Relaxed point defects in BeSiPr2Li4O8 (P-42m)

Each is one defect in a periodic cell, named by the atoms that it adds and removes. Nearby atoms may have rearranged, and its site needn't be the most stable one. Unless it was free, the lattice is the bulk crystal's, which may come from another functional.

One interstitial H atom (Be2HLi8O16Pr4Si2, net moment 1 μB), relaxed in r2SCAN with the lattice free:
33
Lattice="5.2378 -5.0396 0.0483 -0.1 -5.0772 -6.3687 10.3818 -10.0509 -12.6634" pbc="T T T"
O 11.995 -16.692 -16.782
O 8.648 -13.511 -16.807
Pr 10.386 -15.019 -15.933
Si 12.927 -17.627 -15.813
O 13.805 -16.658 -14.831
Li 13.01 -15.068 -14.183
Li 10.396 -12.576 -14.209
O 6.045 -10.98 -13.606
Pr 7.753 -12.583 -12.67
H 11.53 -14.823 -12.268
O 9.472 -11.008 -11.7
O 11.566 -14.115 -11.587
Li 10.399 -12.58 -11.129
Li 7.95 -10.062 -11.04
O 6.938 -11.627 -10.475
O 3.514 -8.526 -10.528
Si 7.842 -12.602 -9.517
O 8.804 -11.647 -8.582
O 6.843 -8.47 -8.568
Li 7.738 -10.051 -7.913
Li 5.222 -7.605 -7.872
O 0.929 -6.034 -7.369
O 4.182 -9.143 -7.297
O 9.406 -9.103 -7.332
Be 4.819 -5.268 -6.633
Pr 2.588 -7.55 -6.39
Be 5.19 -10.102 -6.336
O 4.133 -6.021 -5.464
O 6.212 -9.095 -5.374
Li 5.199 -7.534 -4.823
Li 2.593 -5.019 -4.818
Pr 5.239 -5.101 -3.081
O 1.777 -3.456 -2.25
